Relaxed surfaces of Hg3Zn3S2Se4 (I-42d)

Miller indices refer to the conventional cell with roughly a = 5.8 Å, c = 34.3 Å. A slab's termination, or an adsorbate's site, needn't be the most stable one. Unless it was free, the lattice is the bulk crystal's, which may come from another functional.

A (110) slab (18 Hg, 12 S, 24 Se and 18 Zn atoms), relaxed in r2SCAN+rVV10:
72
Lattice="8.2458 0 0 -4.1229 17.1589 0 0 0 24.745" pbc="T T F"
Se 1.938 1.492 6.848
Se 6.058 6.919 6.834
S 1.906 12.856 6.997
Se 6.341 1.615 7.126
Se 2.234 7.091 7.117
S -1.896 12.933 7.247
Hg 4.117 11.919 7.622
Zn 0.033 0.373 7.736
Hg 4.141 0.405 7.705
Zn 0.03 11.813 7.712
Hg 0.023 5.941 7.771
Zn 4.161 5.873 7.829
Hg 6.095 8.425 8.973
Hg 2.038 2.774 9.127
Zn 2.081 8.452 9.117
Se 0.087 9.898 9.124
Hg 2.012 14.216 9.141
Zn 6.187 2.9 9.188
Zn -2.061 14.14 9.206
Se 4.24 15.654 9.196
S 4.23 4.177 9.305
Se 3.988 9.952 9.406
S -0.121 4.153 9.549
Se -0.158 15.658 9.493
Se 1.924 7 11.135
S -2.192 12.773 11.119
Se 6.052 1.403 11.177
Se 6.337 7.057 11.35
Zn 4.111 11.478 11.347
Hg 0.018 11.378 11.358
S 2.183 12.804 11.366
Se 2.189 1.435 11.457
Zn -0.01 5.503 11.456
Hg 4.153 5.607 11.53
Zn -0.004 17.101 11.479
Hg 4.126 17.101 11.487
Hg -2.032 14.187 13.215
Hg 2.065 8.522 13.258
Zn 6.181 8.522 13.266
Se 4.25 10.015 13.288
Zn 2.052 14.082 13.289
Hg 6.203 2.799 13.387
Zn 2.049 2.899 13.398
S 0.122 4.224 13.379
Se 0.153 15.637 13.396
S 3.993 4.193 13.626
Se -0.132 9.982 13.568
Se 3.985 15.579 13.61
S 1.941 12.733 15.196
Se 1.927 1.373 15.339
Se 6.026 7.078 15.252
S -1.955 12.756 15.44
Zn 4.124 5.56 15.539
Se 2.179 7.075 15.549
Se 6.271 1.318 15.621
Hg -0.049 5.636 15.604
Hg 4.099 11.354 15.618
Zn 0.003 11.48 15.557
Zn 4.143 17.032 15.628
Hg -0.09 17.004 15.772
Zn -2.023 14.452 16.916
Zn 6.214 3.233 17.033
Hg -2.043 8.985 17.04
Zn 2.095 8.953 17.009
Hg 2.084 14.52 16.974
Hg 2.056 3.34 17.123
S 4.288 4.354 17.498
Se 0.156 10.194 17.619
Se 4.295 15.67 17.628
S -0.155 4.277 17.748
Se 4 10.071 17.897
Se -0.127 15.499 17.911

A (106) slab (30 Hg, 20 S, 40 Se and 30 Zn atoms), relaxed in r2SCAN+rVV10:
120
Lattice="5.8306 0 0 0 49.0059 0 0 0 22.6532" pbc="T T F"
Se 1.415 14.338 6.822
Se 1.26 1.856 6.918
Se 1.423 30.745 6.923
Se 1.266 18.277 7.046
Se 1.697 26.367 6.974
Se 1.573 38.402 7.065
Se 1.651 42.813 7.063
S 1.381 46.937 7.056
Se 1.534 5.821 7.205
S 1.581 9.904 7.188
S 1.296 34.492 7.194
S 1.492 21.998 7.376
Hg 0.468 12.074 7.576
Hg 0.373 28.489 7.635
Hg 0.396 40.633 7.631
Zn 0.288 3.875 7.737
Zn 0.275 16.224 7.721
Hg 0.474 24.234 7.691
Zn 0.335 48.817 7.713
Hg 0.194 7.941 7.841
Zn 0.251 32.602 7.848
Zn 0.38 36.472 7.756
Hg 0.224 44.854 7.768
Zn 0.206 20.227 7.921
Hg 2.701 1.85 9.105
Zn 2.815 9.91 9.133
Hg 2.747 14.087 9.104
Zn 2.836 26.344 9.128
Zn 2.83 38.596 9.131
Se 4.244 4.028 9.198
Hg 2.679 18.212 9.247
Zn 2.868 22.123 9.221
Se 4.116 24.247 9.175
Hg 2.727 30.493 9.188
Hg 2.825 34.464 9.219
Se 4.324 36.651 9.191
Se 4.087 40.698 9.168
Zn 2.758 42.786 9.236
Hg 2.756 46.754 9.191
Zn 2.751 5.99 9.309
S 4.048 7.94 9.349
Se 4.259 11.9 9.265
S 4.276 20.273 9.328
Se 4.424 48.818 9.337
Se 4.401 16.176 9.367
Se 4.268 28.323 9.372
S 4.451 32.453 9.401
S 4.216 44.619 9.433
Se 1.419 26.499 11.149
S 1.371 42.792 11.147
Se 1.416 10.122 11.18
Zn 5.689 12.026 11.233
Hg 5.775 24.285 11.237
Hg 5.764 40.619 11.198
Zn 5.718 44.604 11.234
Hg 5.77 3.833 11.331
S 1.533 5.89 11.327
Hg 5.77 7.947 11.322
Se 1.182 14.092 11.294
Zn 5.748 28.449 11.318
S 1.22 30.393 11.327
Zn 5.748 32.337 11.336
Se 1.618 38.582 11.285
Zn 5.718 16.182 11.42
Se 1.618 22.204 11.368
Hg 5.775 36.501 11.416
Se 1.182 46.695 11.359
Zn 5.689 48.76 11.421
Se 1.416 1.659 11.473
S 1.371 17.994 11.507
Hg 5.764 20.167 11.455
Se 1.419 34.287 11.504
S 4.216 16.168 13.22
S 4.048 3.841 13.304
Zn 2.751 5.791 13.344
Se 4.424 11.968 13.316
S 4.451 28.333 13.252
Se 4.268 32.463 13.281
S 4.276 40.513 13.325
Se 4.401 44.61 13.286
Zn 2.758 18 13.417
Hg 2.825 26.323 13.434
Zn 2.868 38.664 13.432
Hg 2.679 42.575 13.406
Se 4.259 48.887 13.388
Zn 2.815 1.871 13.52
Se 4.244 7.753 13.456
Hg 2.701 9.93 13.549
Hg 2.756 14.032 13.463
Se 4.087 20.089 13.485
Zn 2.83 22.19 13.523
Se 4.324 24.135 13.462
Hg 2.727 30.293 13.465
Zn 2.836 34.442 13.525
Se 4.116 36.539 13.478
Hg 2.747 46.699 13.55
Zn 0.206 40.559 14.732
Hg 0.194 3.839 14.812
Zn 0.251 28.184 14.805
Zn 0.288 7.906 14.916
Zn 0.335 11.969 14.94
Hg 0.224 15.933 14.886
Zn 0.38 24.315 14.898
Zn 0.275 44.563 14.932
Hg 0.396 20.154 15.022
Hg 0.373 32.297 15.018
Hg 0.474 36.553 14.962
Hg 0.468 48.712 15.078
S 1.492 38.788 15.277
Se 1.534 5.96 15.448
S 1.581 1.877 15.465
S 1.296 26.294 15.459
S 1.381 13.849 15.597
Se 1.651 17.974 15.59
Se 1.573 22.385 15.588
Se 1.266 42.509 15.607
Se 1.26 9.924 15.736
Se 1.423 30.042 15.731
Se 1.697 34.42 15.68
Se 1.415 46.448 15.831

A (001) slab (6 Hg, 4 S, 8 Se and 6 Zn atoms), relaxed in r2SCAN+rVV10 with the first 12 atoms held:
24
Lattice="5.8306 0 0 0 5.8306 0 0 0 31.2062" pbc="T T F"
Hg 0 0 12.649
Zn 2.915 2.915 12.649
Se 4.386 1.656 14.128
Se 1.445 4.175 14.128
Hg 2.915 0 15.557
Zn 0 2.915 15.649
S 1.277 1.458 16.939
S 4.553 4.373 16.939
Zn 0 0 18.228
Hg 2.915 2.915 18.321
Se 4.386 1.26 19.75
Se 1.445 4.571 19.75
Zn 0 0 8.189
S 4.226 1.4 8.268
S 1.605 4.431 8.268
Zn 2.915 0 9.632
Hg 0 2.915 9.696
Se 1.644 1.443 11.167
Se 4.186 4.388 11.167
Hg 0 2.915 21.248
Zn 2.915 0 21.26
Se 1.822 1.619 22.792
Se 4.008 4.211 22.792
Hg 0 0 23.016

A (105) slab (18 Hg, 12 S, 24 Se and 18 Zn atoms), relaxed in r2SCAN+rVV10 with the first 27 atoms held:
72
Lattice="5.8306 0 0 -2.9153 22.5146 0 0 0 27.1917" pbc="T T F"
Hg 2.915 11.19 11.234
Zn 2.915 7.016 11.514
Se 4.36 8.991 11.539
S 4.193 5.089 11.79
Se 4.36 1.188 12.041
Zn 2.915 3.163 12.066
Hg 0 21.503 12.345
Se 1.656 19.441 12.489
Hg 0 17.4 12.685
S 1.458 15.286 13.038
Zn 0 13.476 13.177
Se 1.26 11.381 13.293
Se 1.47 7.36 13.459
Zn 0 9.302 13.456
Hg 0 5.199 13.796
S 1.638 3.202 14.012
Hg 0 1.205 14.228
Zn 2.915 19.616 14.567
Se -1.445 21.559 14.565
Se -1.656 17.537 14.73
Zn 2.915 15.442 14.846
S -1.458 13.632 14.985
Hg 2.915 11.518 15.339
Se 4.571 9.477 15.534
Hg 2.915 7.415 15.678
Zn 2.915 3.241 15.957
Se 4.36 5.216 15.982
Se -1.569 12.942 6.983
S 4.216 8.793 7.264
Se 4.307 5.026 7.395
Zn 3.441 10.898 7.612
Se 4.642 0.744 7.915
Zn 3.174 7.013 8.118
Hg 3.281 2.893 8.408
Se 1.327 15.195 8.549
S 1.537 18.925 8.585
Zn -0.107 13.235 8.776
Hg 0.543 21.155 8.777
Se 1.47 11.243 9.047
Hg -0.048 9.173 9.202
Zn 0.261 17.17 9.272
Hg -0.082 5.056 9.562
S 1.533 7.035 9.668
Zn -0.005 0.867 10.019
Se 1.372 2.883 10.18
Se -1.65 21.308 10.288
Zn 2.972 19.146 10.358
Hg 2.752 14.968 10.632
S -1.526 17.294 10.653
Se -1.207 13.233 11.088
S 4.072 1.234 16.241
Se 1.409 19.825 16.523
Zn -0.101 21.759 16.584
Hg -0.108 17.557 16.851
Se 1.663 15.584 16.966
Hg -0.165 13.613 17.192
S 1.463 11.545 17.484
Zn 0.031 9.726 17.618
Hg 0.017 0.602 17.697
Se 1.28 7.565 17.799
Se 1.249 3.342 17.865
Zn -0.001 5.479 17.919
Hg 3.287 19.487 18.222
Zn 3.356 15.667 18.627
S -1.21 21.783 18.624
Zn 3.255 11.724 18.833
Hg 3.42 7.881 19.238
Hg 3.001 4.326 19.26
Se -1.258 17.612 19.301
S -1.261 10.006 19.532
Se -1.461 13.713 19.497
Se 4.764 5.749 20.167
